Relaxed structures from a DFT study of an O vacancy near the interface of Si4O5N2 on Si(001)

They can include metastable forms and reference structures, such as a clean host or a free molecule. Learned potentials proposed many of the starting structures, and made any amorphous part.

A periodic cell (H6N22O53Si154, charge +2), relaxed in HSE06:
235
Lattice="11.5491 0 0 0 11.5491 0 -0.5436 -0.5228 28.8671" pbc="T T T"
O 10.907 7.311 0.168
O 3.296 11.318 0.348
O 0.388 11.355 0.338
Si 9.293 3.837 0.574
O 5.143 6.035 0.607
Si 4.935 11.258 0.643
Si 10.299 11.401 0.56
Si 2.22 3.581 0.721
Si 4.566 7.544 0.673
Si 5.185 3.294 0.838
Si 9.468 7.452 1.016
Si 2.272 7.584 1.051
Si 1.843 11.353 1.145
Si 9.566 1.789 1.829
O 5.569 8.081 1.836
Si 5.47 5.246 2.045
Si 9.555 9.57 1.999
Si 5.484 1.463 2.141
Si 1.811 5.533 2.074
Si 9.385 5.512 2.23
Si 1.852 1.825 2.261
Si 5.537 9.665 2.295
Si 1.814 9.423 2.399
Si 7.585 1.715 3.266
Si 11.358 1.854 3.421
Si 11.403 5.55 3.44
Si 7.395 5.598 3.418
Si 7.614 9.646 3.404
Si 3.665 5.564 3.532
Si 11.34 9.441 3.537
Si 3.709 1.714 3.649
Si 3.693 9.559 3.744
Si 7.497 3.64 4.73
Si 7.5 7.6 4.705
Si 7.585 -0.07 4.822
Si 11.355 7.483 4.821
Si 11.364 11.44 4.785
Si 3.707 3.678 4.92
Si 11.375 3.693 4.864
Si 3.706 7.512 4.884
Si 3.649 11.435 5.059
Si 9.405 7.518 6.134
Si 1.747 3.668 6.225
Si 5.649 3.659 6.213
Si 9.411 3.687 6.158
Si 1.738 7.518 6.181
Si 5.647 7.545 6.184
Si 1.669 11.42 6.246
Si 5.665 11.413 6.221
Si 9.48 11.431 6.19
Si 5.648 5.613 7.54
Si 9.415 5.614 7.531
Si 1.711 9.458 7.521
Si 5.623 9.468 7.545
Si 9.446 9.464 7.5
Si 1.724 1.766 7.595
Si 5.628 1.753 7.585
Si 9.455 1.78 7.562
Si 1.742 5.609 7.558
Si 3.677 1.736 8.897
Si 7.538 1.744 8.928
Si 11.368 1.763 8.939
Si 3.691 5.609 8.887
Si 7.53 5.613 8.933
Si 11.355 5.612 8.902
Si 3.65 9.475 8.851
Si 7.542 9.472 8.895
Si 11.362 9.464 8.885
Si 3.679 3.659 10.229
Si -0.167 7.563 10.246
Si 3.65 7.566 10.218
Si -0.167 -0.181 10.283
Si 3.654 -0.186 10.252
Si 7.521 -0.177 10.295
Si -0.169 3.68 10.268
Si 7.519 3.665 10.255
Si 7.528 7.563 10.258
Si 5.556 -0.181 11.623
Si 9.46 -0.178 11.638
Si 1.773 3.648 11.607
Si 9.441 3.634 11.58
Si 5.587 3.665 11.591
Si 1.75 7.531 11.632
Si 5.567 7.61 11.566
Si 9.468 7.569 11.588
Si 1.766 -0.188 11.661
Si 9.5 5.59 12.819
Si 5.548 5.658 12.824
Si 1.78 5.565 12.945
Si 1.753 1.743 13.023
Si 5.535 1.741 12.969
Si 9.446 1.739 12.995
Si 1.812 9.442 13.048
Si 5.544 9.479 13.032
Si 9.445 9.465 13.011
Si 7.532 5.705 14.01
Si -0.19 5.427 14.221
Si 7.474 1.718 14.287
Si 3.72 5.652 14.293
Si -0.163 9.361 14.338
Si -0.192 1.737 14.381
Si 3.665 1.812 14.416
Si 7.498 9.483 14.365
Si 3.696 9.44 14.525
Si 7.39 3.807 15.294
Si -0.111 7.338 15.52
Si 7.522 7.474 15.548
Si -0.176 -0.238 15.71
Si 3.663 3.795 15.738
Si 3.67 -0.094 15.807
Si 7.381 -0.138 15.812
Si -0.215 3.617 15.813
Si 3.759 7.446 15.855
Si 9.484 7.045 16.731
Si 9.141 3.827 16.757
Si 5.692 4.4 16.794
Si 5.795 6.758 16.943
Si 1.714 6.887 16.913
Si 9.397 11.059 16.927
Si 1.681 0.231 17.031
H 1.617 1.726 17.008
Si 1.754 4.391 17.024
Si 5.511 -0.054 17.303
N 9.312 5.411 17.43
O 8.478 2.63 17.789
O 1.424 7.846 18.23
O 5.345 10.103 18.198
O 6.193 3.894 18.316
N 5.726 1.315 18.42
N 9.735 7.678 18.356
O 9.448 10.334 18.366
O 2.035 3.734 18.525
O 6.309 6.979 18.491
Si 7.029 2.532 18.584
Si 9.704 6.055 18.946
Si 1.882 -0.039 19.349
Si 9.347 8.986 19.349
O 11.142 5.521 19.473
N 3.586 -0.055 19.589
O 3.434 8.705 19.601
Si 4.447 9.97 19.563
Si 1.836 8.394 19.682
Si 4.602 1.355 19.778
Si 7.141 7.104 19.877
N 1.132 1.59 20.032
Si 2.052 3.184 20.029
N 7.786 8.726 19.981
N 1.207 10.027 20.033
O 7.529 2.271 20.094
N 8.502 5.989 20.132
N 3.569 2.589 20.559
Si -0.349 1.487 20.722
O 1.346 7.175 20.702
O 10.353 9.118 20.665
Si 0.44 5.776 20.837
O 5.433 9.784 20.817
O 7.628 -0.283 20.875
O 10.637 0.043 20.895
H 6.141 6.901 20.926
O 1.375 4.384 20.959
Si 7.032 9.777 21.095
Si 7.096 1.201 21.25
O 10.265 2.62 21.244
Si -0.075 10.185 21.159
N 5.417 1.195 21.319
Si 9.005 5.729 21.752
H 2.948 0.577 22.048
N 10.745 5.905 22.045
Si 3.944 1.653 22.076
O 8.542 4.251 22.25
O 7.959 1.716 22.515
Si 9.148 2.802 22.497
O 8.088 6.785 22.542
O 7.31 9.302 22.616
O 0.542 10.408 22.635
O 5.621 7.469 23.376
Si 7.203 7.86 23.351
O 3.993 2.066 23.641
Si 10.948 6.204 23.749
O 10.013 2.588 23.804
H 1.222 4.743 23.766
O 10.796 7.79 24.074
Si 0.984 10.93 24.162
O 2.468 0.024 24.338
H 7.012 4.47 24.316
N 0.836 5.486 24.33
O 3.212 8.114 24.34
O 9.609 5.591 24.44
O -0.029 0.594 24.497
Si 4.69 7.536 24.705
Si 3.578 1.077 24.923
N 7.811 7.784 24.941
Si 10.472 1.684 25.068
N 0.863 9.527 25.114
N 7.092 4.987 25.178
Si 8.36 6.124 25.337
O 4.881 0.268 25.427
O 4.595 6.049 25.376
Si 10.893 8.786 25.363
Si 2.183 8.53 25.544
O 9.775 9.939 25.468
O 9.23 0.927 25.748
N 5.351 8.639 25.842
Si 1.334 5.574 25.988
N 7.252 10.571 26.049
O 3.029 2.003 26.119
O -0.429 2.737 26.072
Si 7.027 8.852 26.068
Si 5.721 5.173 26.188
O 1.785 7.108 26.208
Si 8.879 11.003 26.323
O 2.463 4.501 26.416
Si 5.901 -0.068 26.67
O 10.885 7.926 26.719
O 2.937 9.411 26.651
N 5.087 3.703 26.811
N 8.861 6.19 26.949
Si 3.396 3.322 27.036
N -0.011 5.272 27.021
Si 4.422 9.12 27.194
O 6.449 1.319 27.294
Si -0.384 3.638 27.41
O 6.29 6.054 27.433
Si 10.449 6.532 27.438
O 7.431 8.397 27.575
Si 6.059 2.768 27.942
N 5.075 10.552 27.895
O 9.19 10.944 27.905
Si 7.62 6.815 27.967
O 4.326 7.907 28.235
O 0.694 2.882 28.316
O 9.844 3.606 28.292
O 7.411 3.436 28.51
H 1.211 7.274 28.557
N 3.183 3.003 28.742

A periodic cell (H6N22O53Si154, charge +1, net moment 1 μB), relaxed in HSE06:
235
Lattice="11.5491 0 0 0 11.5491 0 -0.5436 -0.5228 28.8671" pbc="T T T"
O 10.909 7.314 0.169
O 3.295 11.32 0.346
O 0.386 11.357 0.336
Si 10.295 11.41 0.542
Si 9.293 3.843 0.583
O 5.145 6.036 0.611
Si 4.936 11.255 0.634
Si 2.217 3.578 0.699
Si 4.568 7.545 0.673
Si 5.19 3.297 0.834
Si 9.468 7.454 1.008
Si 2.272 7.587 1.046
Si 1.841 11.355 1.141
Si 9.565 1.791 1.829
O 5.563 8.083 1.844
Si 5.468 5.246 2.049
Si 9.552 9.575 1.989
Si 5.483 1.464 2.136
Si 1.805 5.532 2.063
Si 9.376 5.521 2.235
Si 1.849 1.83 2.253
Si 5.533 9.669 2.295
Si 1.813 9.425 2.396
Si 7.582 1.719 3.266
Si 11.357 1.858 3.421
Si 7.389 5.605 3.426
Si 11.399 5.555 3.438
Si 7.613 9.651 3.402
Si 3.657 5.566 3.529
Si 11.336 9.448 3.532
Si 3.706 1.72 3.643
Si 3.689 9.565 3.746
Si 7.494 3.645 4.734
Si 7.496 7.609 4.71
Si 7.582 -0.066 4.823
Si 11.353 7.49 4.82
Si 11.362 11.445 4.787
Si 3.703 3.682 4.921
Si 11.374 3.698 4.864
Si 3.701 7.516 4.884
Si 3.646 11.443 5.06
Si 9.403 7.525 6.138
Si 9.477 -0.111 6.193
Si 1.744 3.674 6.229
Si 5.646 3.665 6.217
Si 9.41 3.693 6.162
Si 1.734 7.526 6.184
Si 5.642 7.553 6.189
Si 5.661 11.42 6.224
Si 1.666 11.427 6.25
Si 5.646 5.62 7.546
Si 9.414 5.621 7.536
Si 1.708 9.466 7.527
Si 9.444 9.471 7.506
Si 1.721 1.773 7.603
Si 5.626 1.76 7.591
Si 9.453 1.786 7.568
Si 1.74 5.617 7.564
Si 5.619 9.476 7.551
Si 3.675 1.744 8.907
Si 7.536 1.752 8.937
Si 11.365 1.771 8.948
Si 3.689 5.619 8.896
Si 7.529 5.621 8.941
Si 11.353 5.62 8.911
Si 3.646 9.484 8.86
Si 7.539 9.48 8.903
Si 11.36 9.473 8.893
Si 3.677 3.668 10.239
Si 3.648 7.577 10.23
Si -0.169 -0.173 10.295
Si 3.652 -0.178 10.265
Si 7.52 -0.17 10.307
Si -0.172 3.688 10.278
Si 7.518 3.674 10.265
Si -0.169 7.572 10.255
Si 7.527 7.571 10.268
Si 5.555 -0.172 11.638
Si 9.44 3.641 11.594
Si 1.772 3.655 11.619
Si 5.586 3.675 11.603
Si 1.746 7.542 11.643
Si 5.566 7.624 11.578
Si 9.467 7.582 11.602
Si 1.763 -0.18 11.675
Si 9.459 -0.169 11.654
Si 9.498 5.6 12.831
Si 5.54 5.67 12.834
Si 9.447 1.749 13.015
Si 1.752 1.752 13.037
Si 5.536 1.752 12.983
Si 1.773 5.575 12.956
Si 9.445 9.475 13.032
Si 1.806 9.45 13.064
Si 5.554 9.489 13.053
Si 7.527 5.726 14.016
Si -0.194 5.433 14.238
Si 7.472 1.726 14.306
Si 3.711 5.66 14.305
Si -0.188 1.74 14.403
Si 3.666 1.814 14.43
Si -0.164 9.378 14.365
Si 7.505 9.512 14.398
Si 3.697 9.445 14.534
Si 7.382 3.826 15.291
Si -0.113 7.346 15.534
Si 7.523 7.489 15.561
Si -0.157 -0.225 15.739
Si 3.649 3.802 15.749
Si 3.672 -0.095 15.815
Si -0.218 3.621 15.831
Si 7.411 -0.111 15.853
Si 3.749 7.453 15.87
Si 9.482 7.051 16.75
Si 9.13 3.832 16.757
Si 5.681 4.41 16.794
Si 1.704 6.891 16.939
H 1.651 1.715 16.994
Si 5.792 6.766 16.95
Si 9.438 11.159 17.022
Si 1.701 0.218 17.06
Si 1.748 4.388 17.063
Si 5.512 -0.05 17.311
N 9.309 5.411 17.431
O 8.431 2.639 17.757
O 1.407 7.864 18.237
O 5.347 10.102 18.198
O 6.169 3.903 18.314
N 5.708 1.322 18.417
N 9.74 7.667 18.372
O 9.44 10.306 18.379
O 2.032 3.727 18.546
O 6.311 6.97 18.496
Si 7.003 2.537 18.58
Si 9.71 6.043 18.954
Si 1.872 -0.007 19.394
Si 9.362 8.975 19.377
O 11.149 5.51 19.469
N 3.591 -0.061 19.592
O 3.427 8.699 19.591
Si 4.438 9.966 19.562
Si 1.822 8.408 19.699
Si 4.596 1.35 19.791
Si 7.149 7.087 19.883
N 1.131 1.548 20.021
Si 2.006 3.111 20.045
N 7.792 8.705 19.99
O 7.511 2.273 20.081
N 8.504 5.968 20.134
N 1.213 10.034 20.058
Si 10.958 1.485 20.173
N 3.559 2.571 20.571
O 1.354 7.157 20.697
O 10.367 9.11 20.68
O 7.61 -0.298 20.85
O 10.618 0.054 20.822
Si 0.456 5.751 20.834
O 5.428 9.757 20.813
H 6.146 6.877 20.928
O 1.375 4.363 20.959
O 10.274 2.594 21.129
Si 7.027 9.764 21.087
Si -0.101 10.252 21.148
Si 7.107 1.195 21.243
N 5.426 1.193 21.327
Si 9.015 5.689 21.75
N 10.754 5.898 22.041
H 2.975 0.543 22.063
Si 3.943 1.641 22.076
O 8.586 4.211 22.246
Si 9.238 2.749 22.392
O 8.009 1.692 22.481
O 8.094 6.746 22.549
O 7.311 9.283 22.61
O 0.499 10.435 22.647
Si 7.213 7.837 23.337
O 5.629 7.451 23.374
O 3.992 2.063 23.645
O 10.074 2.551 23.735
Si 10.954 6.19 23.738
H 1.197 4.703 23.773
O 10.799 7.772 24.086
Si 0.979 10.934 24.152
O 2.477 0.006 24.339
H 7.067 4.407 24.349
N 0.845 5.474 24.324
O 3.223 8.106 24.335
O 9.624 5.573 24.448
O 0.001 0.583 24.598
Si 4.698 7.526 24.698
Si 3.577 1.068 24.913
N 7.815 7.771 24.934
Si 10.467 1.689 25.035
N 0.872 9.519 25.102
N 7.105 4.975 25.181
Si 8.373 6.114 25.329
O 4.882 0.264 25.428
O 4.603 6.043 25.379
Si 10.903 8.783 25.358
Si 2.187 8.526 25.531
O 9.778 9.931 25.466
O 9.209 0.932 25.706
N 5.359 8.631 25.838
Si 1.34 5.569 25.978
N 7.255 10.566 26.044
O 3.035 1.993 26.121
O 11.052 2.764 26.065
Si 7.037 8.846 26.056
Si 5.732 5.165 26.181
O 1.792 7.103 26.2
Si 8.883 11.012 26.298
O 2.47 4.497 26.413
O 2.942 9.397 26.649
Si 5.904 -0.074 26.663
O 10.894 7.936 26.728
N 5.094 3.697 26.809
N 8.871 6.19 26.946
Si 3.401 3.315 27.025
N 0 5.277 27.024
Si 4.428 9.112 27.185
O 6.449 1.309 27.301
Si -0.39 3.645 27.403
O 6.297 6.047 27.431
Si 10.459 6.538 27.435
O 7.437 8.395 27.567
Si 6.067 2.763 27.936
N 5.078 10.546 27.891
O 9.197 10.971 27.887
Si 7.627 6.813 27.955
O 4.338 7.906 28.238
O 0.704 2.874 28.284
O 9.87 3.634 28.338
O 7.426 3.426 28.499
H 1.214 7.285 28.553
N 3.188 3.003 28.738

A periodic cell (H6N22O53Si154), relaxed in HSE06:
235
Lattice="11.5491 0 0 0 11.5491 0 -0.5436 -0.5228 28.8671" pbc="T T T"
O 10.914 7.276 0.156
O 0.389 11.35 0.32
O 3.296 11.316 0.339
Si 10.297 11.418 0.511
Si 2.183 3.559 0.65
Si 9.298 3.827 0.566
O 5.145 6.03 0.611
Si 4.937 11.246 0.627
Si 4.57 7.539 0.675
Si 5.171 3.287 0.829
Si 9.474 7.442 0.996
Si 2.27 7.582 1.039
Si 1.84 11.349 1.133
Si 9.564 1.786 1.827
O 5.551 8.075 1.858
Si 5.462 5.235 2.048
Si 1.793 5.519 2.038
Si 9.555 9.573 1.966
Si 5.476 1.457 2.135
Si 1.838 1.829 2.236
Si 9.381 5.51 2.223
Si 5.531 9.666 2.297
Si 1.815 9.422 2.393
Si 7.578 1.719 3.267
Si 11.356 1.859 3.422
Si 7.392 5.598 3.419
Si 11.4 5.556 3.435
Si 7.618 9.649 3.394
Si 3.646 5.56 3.519
Si 11.335 9.453 3.525
Si 3.696 1.726 3.637
Si 3.687 9.568 3.75
Si 7.496 3.647 4.742
Si 7.499 7.606 4.707
Si 7.583 -0.067 4.822
Si 11.355 7.495 4.821
Si 11.364 11.448 4.791
Si 3.701 3.686 4.926
Si 11.379 3.703 4.87
Si 3.697 7.514 4.883
Si 3.641 11.451 5.06
Si 9.406 7.531 6.143
Si 9.477 -0.104 6.198
Si 1.748 3.685 6.247
Si 5.646 3.675 6.227
Si 9.414 3.7 6.17
Si 1.735 7.534 6.196
Si 5.642 7.556 6.191
Si 5.659 11.428 6.227
Si 1.667 -0.113 6.263
Si 9.421 5.63 7.548
Si 1.711 9.476 7.544
Si 9.447 9.48 7.514
Si 1.726 1.782 7.621
Si 5.629 1.768 7.602
Si 9.457 1.794 7.577
Si 1.748 5.631 7.59
Si 5.649 5.631 7.564
Si 5.62 9.484 7.558
Si 3.683 1.756 8.929
Si 7.541 1.761 8.95
Si 3.7 5.641 8.932
Si 11.356 5.636 8.935
Si 3.653 9.5 8.88
Si 7.542 9.494 8.914
Si 11.359 9.489 8.91
Si 11.367 1.782 8.966
Si 7.538 5.636 8.957
Si -0.171 -0.158 10.319
Si 3.664 -0.165 10.294
Si 7.531 -0.157 10.327
Si -0.17 3.699 10.3
Si 3.691 3.68 10.27
Si 7.529 3.685 10.279
Si -0.171 7.594 10.281
Si 3.663 7.608 10.273
Si 7.54 7.59 10.287
Si 9.442 3.649 11.622
Si 1.775 3.666 11.642
Si 5.609 3.685 11.635
Si 9.469 7.622 11.64
Si 5.595 7.668 11.62
Si 1.766 -0.165 11.696
Si 5.574 -0.158 11.67
Si 9.461 -0.149 11.692
Si 1.744 7.578 11.673
Si 9.487 5.623 12.839
Si 5.549 5.696 12.848
Si 5.58 1.759 13.026
Si 1.762 5.596 12.966
Si 1.752 1.762 13.066
Si 9.449 1.768 13.063
Si 1.792 9.482 13.108
Si 5.632 9.531 13.123
Si 9.455 9.508 13.094
Si 7.526 5.776 14.043
Si -0.211 5.463 14.247
Si 3.705 5.672 14.306
Si -0.179 1.726 14.446
Si 7.495 1.714 14.402
Si 3.686 1.812 14.434
Si -0.165 9.467 14.449
Si 3.723 9.456 14.524
Si 7.571 9.644 14.542
Si 7.345 3.855 15.285
Si -0.123 7.383 15.533
Si 7.536 7.55 15.585
Si 3.623 3.806 15.742
Si 3.76 -0.106 15.804
Si -0.259 3.635 15.824
Si -0.215 -0.168 15.874
Si 3.747 7.468 15.866
Si 7.668 0.001 16.113
Si 9.073 3.863 16.759
Si 5.637 4.444 16.786
Si 9.487 7.084 16.774
Si 5.792 6.796 16.944
Si 1.696 6.871 16.912
Si 1.773 0.178 16.999
H 1.79 1.678 17.041
Si 1.708 4.374 17.046
Si 5.591 -0.042 17.316
N 9.288 5.433 17.415
Si 9.726 0.097 17.681
O 8.349 2.746 17.814
O 1.393 7.813 18.227
O 5.359 10.114 18.212
O 6.065 3.943 18.324
N 5.639 1.346 18.426
N 9.757 7.641 18.409
O 1.956 3.713 18.534
O 6.29 6.978 18.501
O 9.539 10.25 18.513
Si 6.908 2.587 18.602
Si 9.692 6.018 18.948
Si 1.83 -0.079 19.324
Si 9.4 8.936 19.437
O 11.118 5.452 19.46
Si 4.421 9.936 19.55
N 3.544 -0.114 19.602
O 3.42 8.656 19.564
Si 1.816 8.35 19.682
Si 4.513 1.316 19.779
Si 10.784 1.244 19.912
N 0.981 1.461 19.858
Si 7.141 7.075 19.88
Si 1.868 3.015 19.997
N 7.803 8.678 20.011
N 1.187 9.966 20.034
O 7.379 2.307 20.111
N 8.48 5.936 20.126
N 3.422 2.492 20.554
O 1.364 7.08 20.675
O 7.531 -0.302 20.832
O 10.087 2.418 20.821
Si 0.434 5.693 20.814
O 10.39 8.984 20.775
O 5.403 9.701 20.81
O 10.594 -0.054 20.86
H 6.141 6.857 20.929
O 1.284 4.267 20.955
Si 7.004 9.737 21.074
Si 7.011 1.183 21.24
Si -0.094 10.167 21.166
N 5.332 1.168 21.331
Si 9.011 5.639 21.727
N 10.743 5.877 22.028
H 2.869 0.494 22.081
Si 3.836 1.594 22.059
Si 9.245 2.633 22.22
O 8.658 4.132 22.185
O 7.96 1.659 22.456
O 8.074 6.662 22.566
O 7.302 9.245 22.6
O 0.543 10.375 22.654
Si 7.212 7.796 23.317
O 5.625 7.417 23.372
O 10.173 2.397 23.517
O 3.923 2.032 23.628
H 1.24 4.727 23.728
Si 10.946 6.16 23.718
O 10.783 7.74 24.083
Si 1.005 10.88 24.152
N 0.844 5.455 24.306
O 3.223 8.075 24.343
O 2.507 -0.071 24.367
H 7.073 4.36 24.355
O 9.63 5.53 24.448
O 0.048 0.536 24.62
Si 4.703 7.504 24.697
Si 3.575 1.035 24.907
Si 10.479 1.652 24.917
N 7.815 7.741 24.919
N 0.875 9.472 25.113
N 7.106 4.945 25.177
Si 8.375 6.085 25.314
O 4.907 0.266 25.416
O 4.605 6.023 25.385
Si 10.902 8.748 25.352
Si 2.189 8.486 25.543
O 9.781 9.9 25.461
O 9.207 0.907 25.589
N 5.367 8.615 25.83
O 10.991 2.772 25.955
Si 1.336 5.536 25.958
Si 7.048 8.828 26.038
N 7.264 10.551 26.035
O 3.038 1.953 26.125
Si 5.735 5.141 26.177
O 1.798 7.062 26.212
Si 8.894 11.013 26.254
O 2.467 4.461 26.383
Si 5.915 -0.086 26.655
O 10.894 7.904 26.725
O 2.946 9.357 26.66
N 5.092 3.674 26.803
N 8.87 6.162 26.935
Si 3.397 3.287 27.009
N -0.01 5.239 26.997
Si 4.441 9.094 27.182
O 6.461 1.294 27.306
Si -0.414 3.598 27.331
O 6.3 6.025 27.427
Si 10.458 6.502 27.42
O 7.448 8.377 27.55
O 9.221 11.025 27.847
Si 6.06 2.746 27.938
Si 7.631 6.795 27.943
N 5.081 10.536 27.882
O 0.699 2.833 28.206
O 4.368 7.896 28.245
O 9.86 3.566 28.289
O 7.411 3.42 28.51
H 1.209 7.288 28.548
N 3.174 2.992 28.724

A periodic cell (H6N22O53Si154, charge -1, net moment 1 μB), relaxed in HSE06:
235
Lattice="11.5491 0 0 0 11.5491 0 -0.5436 -0.5228 28.8671" pbc="T T T"
O 10.905 7.306 0.168
O 0.381 11.352 0.345
O 3.291 11.318 0.358
Si 9.291 3.839 0.588
O 5.139 6.036 0.621
Si 4.932 11.256 0.644
Si 10.29 11.404 0.552
Si 2.21 3.583 0.709
Si 4.564 7.545 0.683
Si 5.182 3.299 0.844
Si 9.466 7.452 1.01
Si 2.268 7.587 1.055
Si 1.836 11.354 1.153
Si 9.559 1.786 1.834
O 5.556 8.08 1.857
Si 9.55 9.569 2
Si 5.476 1.464 2.143
Si 5.463 5.245 2.06
Si 1.801 5.532 2.074
Si 9.374 5.519 2.237
Si 1.843 1.83 2.259
Si 5.529 9.668 2.308
Si 1.809 9.424 2.408
Si 7.578 1.712 3.273
Si 11.351 1.85 3.427
Si 7.389 5.601 3.431
Si 11.394 5.551 3.445
Si 7.61 9.646 3.414
Si 3.654 5.561 3.539
Si 11.333 9.443 3.545
Si 3.7 1.714 3.652
Si 3.686 9.56 3.759
Si 7.494 3.639 4.737
Si 7.493 7.6 4.721
Si 7.578 -0.07 4.835
Si 11.348 7.483 4.832
Si 11.358 11.44 4.799
Si 3.698 3.676 4.929
Si 11.366 3.691 4.867
Si 3.697 7.509 4.897
Si 3.641 11.439 5.071
Si 1.734 3.664 6.231
Si 5.647 3.657 6.217
Si 9.405 3.684 6.169
Si 1.729 7.513 6.197
Si 5.64 7.542 6.2
Si 9.399 7.516 6.151
Si 5.655 11.416 6.239
Si 9.473 11.432 6.206
Si 1.663 11.42 6.265
Si 9.41 5.608 7.547
Si 1.702 9.454 7.537
Si 9.439 9.463 7.518
Si 1.714 1.771 7.612
Si 5.625 1.763 7.601
Si 9.449 1.782 7.58
Si 1.731 5.598 7.573
Si 5.647 5.604 7.553
Si 5.616 9.466 7.56
Si 3.67 1.757 8.911
Si 3.685 5.588 8.893
Si 11.346 5.603 8.926
Si 3.642 9.467 8.867
Si 7.534 9.47 8.915
Si 11.355 9.462 8.906
Si 7.533 1.746 8.951
Si 11.36 1.762 8.963
Si 7.526 5.605 8.953
Si 3.653 -0.172 10.241
Si 3.643 7.537 10.215
Si -0.177 -0.183 10.307
Si 7.52 -0.177 10.316
Si -0.181 3.673 10.303
Si 3.67 3.664 10.279
Si 7.515 3.663 10.289
Si -0.179 7.556 10.266
Si 7.525 7.556 10.277
Si 5.54 -0.181 11.623
Si 9.434 3.618 11.626
Si 5.59 3.657 11.641
Si 1.752 7.517 11.632
Si 5.551 7.585 11.566
Si 9.459 7.572 11.621
Si 1.779 -0.167 11.653
Si 9.453 -0.188 11.675
Si 1.753 3.657 11.661
Si 9.49 5.587 12.847
Si 5.561 5.66 12.872
Si 5.545 1.716 13.007
Si 9.436 1.724 13.048
Si 1.728 5.585 13.005
Si 1.843 9.448 12.994
Si 5.532 9.461 13
Si 1.733 1.737 13.062
Si 9.435 9.456 13.057
Si 7.549 5.679 14.076
Si -0.25 5.454 14.314
Si 3.702 5.655 14.307
Si -0.083 9.42 14.289
Si 7.464 1.631 14.355
Si -0.199 1.713 14.444
Si 3.661 1.803 14.44
Si 7.424 9.459 14.364
Si 3.699 9.435 14.51
Si 7.395 3.746 15.299
Si -0.111 7.431 15.519
Si 7.594 7.465 15.583
Si -0.228 -0.28 15.742
Si 3.665 -0.114 15.819
Si 3.649 3.805 15.755
Si 7.465 -0.245 15.879
Si -0.274 3.612 15.86
Si 3.775 7.447 15.867
Si 9.555 8.073 16.718
Si 9.08 3.763 16.844
Si 5.702 4.394 16.789
Si 1.704 6.917 16.92
Si 9.438 10.459 16.931
Si 1.658 0.192 17.027
H 1.635 1.691 16.965
Si 1.718 4.392 17.036
Si 5.838 6.761 16.953
Si 5.523 -0.098 17.305
N 9.166 5.256 17.501
O 8.35 2.467 17.712
O 1.416 7.89 18.225
O 5.294 10.079 18.223
O 6.136 3.849 18.306
N 5.671 1.273 18.434
N 9.714 7.776 18.425
O 2.017 3.735 18.523
O 6.274 7.024 18.515
Si 6.97 2.477 18.571
O 9.473 10.438 18.606
Si 9.645 6.084 18.81
Si 1.818 0.012 19.373
O 11.109 5.618 19.416
Si 9.351 9.055 19.498
N 3.536 -0.053 19.619
O 3.389 8.714 19.647
Si 4.392 9.982 19.588
Si 1.782 8.433 19.697
Si 4.552 1.347 19.789
Si 7.138 7.137 19.888
N 1.088 1.563 20.01
Si 1.955 3.122 20.018
O 7.458 2.289 20.098
N 8.505 6.065 20.115
N 7.756 8.758 20.056
N 1.154 10.053 20.051
Si 10.901 1.494 20.196
N 3.513 2.589 20.565
O 1.323 7.188 20.698
Si 0.405 5.788 20.773
O 10.332 9.137 20.834
O 1.322 4.392 20.915
H 6.137 6.904 20.937
O 5.379 9.803 20.852
O 7.573 -0.262 20.953
O 10.643 0.11 20.996
Si 6.976 9.803 21.135
O 10.256 2.628 21.173
Si -0.106 10.276 21.202
N 5.374 1.215 21.343
Si 7.058 1.239 21.273
Si 9.004 5.738 21.699
N 10.739 5.92 22.028
H 2.905 0.589 22.09
Si 3.89 1.673 22.068
O 8.571 4.27 22.246
Si 9.2 2.799 22.399
O 7.942 1.775 22.514
O 8.101 6.766 22.578
O 7.242 9.307 22.666
O 0.568 10.398 22.685
Si 7.196 7.842 23.341
O 5.615 7.425 23.397
O 3.961 2.084 23.652
H 1.302 4.838 23.705
Si 10.944 6.199 23.714
O 10.014 2.58 23.767
O 10.796 7.784 24.086
Si 0.982 10.936 24.172
H 7.049 4.436 24.337
N 0.833 5.484 24.324
O 2.475 0.008 24.389
O 3.208 8.106 24.363
O 9.64 5.588 24.479
O -0.016 0.587 24.585
Si 4.686 7.525 24.714
Si 3.574 1.087 24.917
N 7.8 7.774 24.947
Si 10.45 1.694 25.026
N 0.862 9.53 25.148
N 7.1 4.981 25.185
Si 8.37 6.123 25.325
O 4.885 0.287 25.437
O 4.59 6.045 25.406
Si 10.895 8.782 25.36
O 9.765 9.927 25.478
Si 2.172 8.526 25.559
O 9.207 0.931 25.726
N 5.349 8.636 25.848
Si 1.326 5.57 25.972
O 3.036 1.998 26.14
O -0.492 2.746 26.073
Si 7.029 8.848 26.062
N 7.247 10.569 26.059
Si 5.73 5.168 26.189
O 1.784 7.099 26.227
Si 8.878 11.011 26.306
O 2.461 4.502 26.421
Si 5.898 -0.067 26.669
O 10.879 7.932 26.731
O 2.934 9.391 26.678
N 5.09 3.701 26.82
Si 3.394 3.324 27.034
N -0.013 5.272 27.02
N 8.857 6.189 26.952
Si 4.425 9.114 27.198
O 6.446 1.311 27.319
Si -0.396 3.639 27.399
O 6.29 6.044 27.447
Si 10.446 6.532 27.431
O 7.423 8.397 27.578
Si 6.059 2.767 27.947
N 5.071 10.551 27.901
O 9.191 10.962 27.898
Si 7.619 6.816 27.96
O 0.697 2.881 28.294
O 9.862 3.625 28.335
O 4.345 7.909 28.255
O 7.418 3.428 28.512
H 1.208 7.282 28.562
N 3.182 3.011 28.748
